Relaxed structures: F-43m TaRuSb(110) on Pnma GeS(100)

3 cells of TaRuSb(110) on 5 of GeS(100), with [1-10] along [001]; the film is strained by +1.6% and −2.2% in the plane and +0.4% along its normal. The learned potential PET-MAD placed the film on the substrate, for up to three pairs of terminations. DFT then relaxed up to 6 Å on each side of the interface, with the rest of the substrate held and the rest of the film rigid, and the same atoms of each slab alone.

The strained slab of F-43m TaRuSb(110) alone (33 Ru, 33 Sb and 33 Ta atoms), relaxed in r2SCAN+rVV10:
99
Lattice="0 4.4093 0 -18.0104 0 0 0 0 35.84" pbc="T T F"
Sb -12.617 2.745 6.784
Sb -6.614 2.745 6.784
Sb -0.611 2.745 6.784
Ru -16.932 0.541 7.157
Ru -10.929 0.541 7.157
Ru -4.925 0.541 7.157
Ta -15.49 2.745 7.202
Ta -9.486 2.745 7.202
Ta -3.483 2.745 7.202
Ta -12.385 0.54 9.147
Ta -6.381 0.54 9.147
Ta -0.378 0.54 9.147
Sb -15.389 0.54 9.247
Sb -9.385 0.54 9.247
Sb -3.382 0.54 9.247
Ru -13.956 2.745 9.201
Ru -7.952 2.745 9.201
Ru -1.949 2.745 9.201
Ru -16.924 0.54 11.391
Ru -10.92 0.54 11.391
Ru -4.917 0.54 11.391
Ta -15.426 2.745 11.395
Sb -12.413 2.745 11.373
Ta -9.422 2.745 11.395
Sb -6.409 2.745 11.373
Ta -3.419 2.745 11.395
Sb -0.406 2.745 11.373
Sb -15.414 0.54 13.56
Ta -12.424 0.541 13.563
Sb -9.411 0.54 13.56
Ta -6.42 0.541 13.563
Sb -3.407 0.54 13.56
Ta -0.417 0.541 13.563
Ru -13.925 2.745 13.561
Ru -7.922 2.745 13.561
Ru -1.919 2.745 13.561
Ru -16.927 0.54 15.741
Ru -10.924 0.54 15.741
Ru -4.92 0.54 15.741
Ta -15.426 2.745 15.743
Sb -12.412 2.744 15.739
Ta -9.422 2.745 15.743
Sb -6.409 2.744 15.739
Ta -3.419 2.745 15.743
Sb -0.405 2.744 15.739
Sb -15.414 0.54 17.919
Ta -12.424 0.541 17.922
Sb -9.411 0.54 17.919
Ta -6.42 0.541 17.922
Sb -3.407 0.54 17.919
Ta -0.417 0.541 17.922
Ru -13.925 2.745 17.92
Ru -7.922 2.745 17.92
Ru -1.919 2.745 17.92
Ru -16.927 0.54 20.1
Ru -10.924 0.54 20.1
Ru -4.92 0.54 20.1
Ta -15.426 2.745 20.102
Sb -12.412 2.744 20.098
Ta -9.422 2.745 20.102
Sb -6.409 2.744 20.098
Ta -3.419 2.745 20.102
Sb -0.405 2.744 20.098
Sb -15.414 0.54 22.278
Ta -12.424 0.541 22.281
Sb -9.411 0.54 22.278
Ta -6.42 0.541 22.281
Sb -3.407 0.54 22.278
Ta -0.417 0.541 22.281
Ru -13.925 2.745 22.279
Ru -7.922 2.745 22.279
Ru -1.919 2.745 22.279
Ru -16.925 0.539 24.438
Ru -10.921 0.539 24.438
Ru -4.918 0.539 24.438
Ta -15.434 2.745 24.427
Ta -9.43 2.745 24.427
Ta -3.427 2.745 24.427
Sb -12.414 2.745 24.464
Sb -6.411 2.745 24.464
Sb -0.407 2.745 24.464
Sb -15.394 0.542 26.566
Sb -9.391 0.542 26.566
Sb -3.387 0.542 26.566
Ru -13.967 2.746 26.616
Ru -7.964 2.746 26.616
Ru -1.96 2.746 26.616
Ta -12.408 0.542 26.686
Ta -6.404 0.542 26.686
Ta -0.401 0.542 26.686
Ru -16.901 0.544 28.669
Ru -10.897 0.544 28.669
Ru -4.894 0.544 28.669
Ta -15.437 2.746 28.657
Ta -9.434 2.746 28.657
Ta -3.43 2.746 28.657
Sb -12.519 2.745 28.98
Sb -6.515 2.745 28.98
Sb -0.512 2.745 28.98
